Relaxed structures: ScInSe2

One point defect at a time was put into ScInSe2: Sc vacancy; In-on-Sc antisite; Se vacancy. The perfect cell has 28 atoms. Its lattice was held, and the atoms relaxed.

ScInSe2 (R-3m), relaxed in r2SCAN (VASP):
{"group": "R-3m", "cell": {"a": 3.928, "c": 22.957}, "sites": [["In", "3b", 0, 0, 0.5], ["Sc", "3a", 0, 0, 0], ["Se", "6c", 0, 0, 0.267]]}

A neutral Sc vacancy in ScInSe2 (R-3m), 28-atom cell, relaxed in r2SCAN (VASP):
{"group": "R-3", "cell": {"a": 10.393, "c": 22.957}, "sites": [["In", "3b", 0, 0, 0.5], ["In", "18f", 0.0406, 0.2377, 0.1828], ["Sc", "18f", 0.0514, 0.2485, 0.6652], ["Se", "6c", 0, 0, 0.2688], ["Se", "18f", 0.0465, 0.2378, 0.3999], ["Se", "18f", 0.053, 0.2455, 0.9301]]}

A neutral Sc vacancy in ScInSe2 (R-3m), 28-atom cell, relaxed in PBEsol (Quantum ESPRESSO):
{"group": "R-3", "cell": {"a": 10.196, "c": 22.588}, "sites": [["In", "3b", 0, 0, 0.5], ["In", "18f", 0.0408, 0.8043, 0.1736], ["Sc", "18f", 0.0511, 0.8051, 0.6658], ["Se", "6c", 0, 0, 0.2667], ["Se", "18f", 0.0453, 0.8073, 0.4016], ["Se", "18f", 0.0519, 0.8075, 0.9278]]}

A neutral In-on-Sc antisite in ScInSe2 (R-3m), 28-atom cell, relaxed in r2SCAN (VASP):
{"group": "R-3", "cell": {"a": 10.393, "c": 22.957}, "sites": [["In", "3a", 0, 0, 0], ["In", "3b", 0, 0, 0.5], ["In", "18f", 0.0471, 0.2386, 0.1642], ["Sc", "18f", 0.0454, 0.235, 0.6668], ["Se", "6c", 0, 0, 0.2668], ["Se", "18f", 0.0462, 0.2375, 0.3997], ["Se", "18f", 0.0487, 0.2421, 0.9329]]}

A neutral In-on-Sc antisite in ScInSe2 (R-3m), 28-atom cell, relaxed in PBEsol (Quantum ESPRESSO):
{"group": "R-3", "cell": {"a": 10.196, "c": 22.588}, "sites": [["In", "3a", 0, 0, 0], ["In", "3b", 0, 0, 0.5], ["In", "18f", 0.0479, 0.8088, 0.1654], ["Sc", "18f", 0.0449, 0.8099, 0.6668], ["Se", "6c", 0, 0, 0.2651], ["Se", "18f", 0.0455, 0.8084, 0.4011], ["Se", "18f", 0.0491, 0.8055, 0.931]]}

A neutral Se vacancy in ScInSe2 (R-3m), 28-atom cell, relaxed in r2SCAN (VASP):
{"group": "R3", "cell": {"a": 10.393, "c": 22.957}, "sites": [["In", "3a", 0, 0, 0.793], ["In", "9b", 0.0598, 0.2445, 0.4593], ["In", "9b", 0.1716, 0.7067, 0.7628], ["Sc", "3a", 0, 0, 0.2867], ["Sc", "9b", 0.0501, 0.2555, 0.9499], ["Sc", "9b", 0.1391, 0.7113, 0.2881], ["Se", "3a", 0, 0, 0.556], ["Se", "9b", 0.0477, 0.2397, 0.6876], ["Se", "9b", 0.0546, 0.2392, 0.221], ["Se", "9b", 0.1445, 0.7182, 0.0208], ["Se", "9b", 0.1478, 0.7133, 0.5584]]}

A neutral Se vacancy in ScInSe2 (R-3m), 28-atom cell, relaxed in PBEsol (Quantum ESPRESSO):
{"group": "R3", "cell": {"a": 10.196, "c": 22.588}, "sites": [["In", "3a", 0, 0, 0.2101], ["In", "9b", 0.0419, 0.8344, 0.8972], ["In", "9b", 0.1505, 0.423, 0.2094], ["Sc", "3a", 0, 0, 0.7131], ["Sc", "9b", 0.0438, 0.8053, 0.3788], ["Sc", "9b", 0.1279, 0.4116, 0.717], ["Se", "3a", 0, 0, 0.4457], ["Se", "9b", 0.0456, 0.8135, 0.1104], ["Se", "9b", 0.0525, 0.8118, 0.6448], ["Se", "9b", 0.1407, 0.4274, 0.978], ["Se", "9b", 0.1489, 0.4282, 0.4481]]}
